Relaxed surfaces of BaNa6I8 (Fm-3m)

Miller indices refer to the conventional cell with roughly a = 13.2 Å. A slab's termination, or an adsorbate's site, needn't be the most stable one. Unless it was free, the lattice is the bulk crystal's, which may come from another functional.

A (100) slab (2 Ba, 16 I and 12 Na atoms), relaxed in r2SCAN with the first 15 atoms held:
30
Lattice="9.2595 0 0 0 9.2595 0 0 0 25.7427" pbc="T T F"
Ba 0 0 11.295
Na 4.63 0 11.295
I 2.401 2.401 11.295
I 6.859 2.401 11.295
Na 0 4.63 11.295
I 2.401 6.859 11.295
I 6.859 6.859 11.295
I 4.63 4.63 14.447
I 4.63 0 14.569
Na 2.315 2.315 14.569
Na 6.945 2.315 14.569
I 0 4.63 14.569
Na 2.315 6.945 14.569
Na 6.945 6.945 14.569
I 0 0 14.691
I 4.63 4.63 7.492
I 0 0 7.842
I 4.63 0 8.074
Na 2.429 2.429 8.118
Na 6.83 2.429 8.118
I 0 4.63 8.074
Na 2.429 6.83 8.118
Na 6.83 6.83 8.118
Na 4.63 0 17.686
Na 0 4.63 17.686
I 2.252 2.252 17.84
I 7.008 2.252 17.84
Ba 4.63 4.63 17.828
I 2.252 7.008 17.84
I 7.008 7.008 17.84

A (110) slab (3 Ba, 24 I and 18 Na atoms), relaxed in r2SCAN:
45
Lattice="9.2595 0 0 0 13.0949 0 0 0 29.6892" pbc="T T F"
I 4.196 0 7.304
I 9.081 0 7.927
Na 2.166 1.776 8.619
Na 2.166 11.318 8.619
Na 6.428 0 9.316
Ba 5.286 6.547 10.105
I 5.025 3.221 10.171
I 5.025 9.874 10.171
I 0.453 3.688 10.297
I 0.453 9.407 10.297
Na 0.578 6.547 11.005
I 2.812 0 12.384
I 7.227 0 12.476
Na 2.769 3.233 12.51
Na 7.402 3.201 12.482
Na 2.769 9.862 12.51
Na 7.402 9.894 12.482
I 3.068 6.547 12.602
I 7.359 6.547 12.679
Ba 0.452 0 14.845
Na 4.993 0 14.845
I 5.099 3.255 14.845
I 0.462 3.413 14.845
Na 5.157 6.547 14.845
I 0.462 9.682 14.845
I 5.099 9.84 14.845
I 7.359 6.547 17.01
I 3.068 6.547 17.087
I 7.227 0 17.214
Na 2.769 3.233 17.179
Na 7.402 3.201 17.208
Na 2.769 9.862 17.179
Na 7.402 9.894 17.208
I 2.812 0 17.306
Na 0.578 6.547 18.684
I 0.453 3.688 19.392
I 0.453 9.407 19.392
I 5.025 3.221 19.518
I 5.025 9.874 19.518
Ba 5.286 6.547 19.585
Na 6.428 0 20.373
Na 2.166 1.776 21.071
Na 2.166 11.318 21.071
I 9.081 0 21.762
I 4.196 0 22.386

A (311) slab (3 Ba, 24 I and 18 Na atoms), relaxed in r2SCAN with the first 19 atoms held:
45
Lattice="9.2595 0 0 -4.6297 15.3551 0 0 0 29.6556" pbc="T T F"
Na 2.315 0.698 12.872
Na 6.945 0.698 12.872
Ba 0 8.376 12.872
Na 4.63 8.376 12.872
I 4.63 2.844 13.749
I 0 2.792 13.859
I -2.401 10.547 13.896
I 2.401 10.547 13.896
Na 2.315 4.886 14.846
Na 6.945 4.886 14.846
Na 0 12.563 14.846
I 4.63 6.98 15.833
I -2.401 14.579 15.797
I 2.401 14.579 15.797
I 0 6.928 15.943
Na 0 1.396 16.82
Ba 4.63 1.396 16.82
Na -2.315 9.073 16.82
Na 2.315 9.073 16.82
I -2.101 13.478 7.928
I 2.101 13.478 7.928
Ba 0 0.103 8.726
Na 4.63 0.131 9.09
I 2.328 2.225 10.046
I 6.931 2.225 10.046
I 0 10.011 9.954
Na -2.078 12.148 10.699
Na 2.078 12.148 10.699
Na 0 4.195 11.006
I 4.63 13.893 11.806
I 2.422 6.195 12.009
I 6.837 6.195 12.009
I 0 14.085 12.091
I 0 11.09 17.801
I 2.175 3.564 17.865
I 7.084 3.564 17.865
I 4.63 10.731 18.413
Na -2.472 13.016 18.508
Na 2.472 13.016 18.508
Na 4.63 5.289 18.721
I 0 0.053 19.824
I 0 14.975 19.833
Na 2.515 1.869 20.524
Na 6.744 1.869 20.524
I 4.63 3.858 21.497

A (210) slab (4 Ba, 32 I and 24 Na atoms), relaxed in r2SCAN with the first 30 atoms held:
60
Lattice="13.0949 0 0 -6.5474 14.6405 0 0 0 26.2115" pbc="T T F"
I 6.547 14.532 10.828
Na 3.274 0 10.882
Na 9.821 0 10.882
I 6.547 0.109 10.937
I -3.274 7.32 10.882
Na 0 7.32 10.882
I 3.274 7.32 10.882
Na 6.547 7.32 10.882
I 6.547 10.303 12.238
Ba 0 2.928 12.347
I 3.395 2.928 12.347
I 9.7 2.928 12.347
Na -3.274 10.248 12.347
Na 3.274 10.248 12.347
I 0 10.194 12.455
I 6.547 5.747 13.756
Na 3.274 5.856 13.811
Na 9.821 5.856 13.811
I -3.274 13.176 13.811
Na 0 13.176 13.811
I 3.274 13.176 13.811
Na 6.547 13.176 13.811
I 0 5.965 13.865
I 6.547 1.518 15.166
Na 3.274 1.464 15.275
Na 9.821 1.464 15.275
I -3.152 8.784 15.275
I 3.152 8.784 15.275
Ba 6.547 8.784 15.275
I 0 1.41 15.383
I 0 8.685 7.903
I 6.547 8.703 7.906
I 3.289 1.535 8.049
I 9.806 1.535 8.049
Na 0 1.543 8.187
Na -3.575 8.969 8.262
Na 3.575 8.969 8.262
Na 6.547 1.837 8.37
I 6.547 4.665 9.205
I 0 4.489 9.276
Ba 0 11.677 9.419
Na 3.46 4.291 9.525
Na 9.635 4.291 9.525
I -3.355 11.761 9.502
I 3.355 11.761 9.502
Na 6.547 4.482 16.518
I 3.32 4.306 16.623
I 9.775 4.306 16.623
Na -3.326 11.874 16.618
Na 3.326 11.874 16.618
Na 0 4.393 16.715
I 0 11.628 16.686
I 6.547 11.828 16.723
Na -2.986 7.046 17.898
Na 2.986 7.046 17.898
Ba 0 14.582 18.139
I -3.306 14.58 18.173
I 3.306 14.58 18.173
I 6.547 7.068 18.272
I 0 6.8 18.631
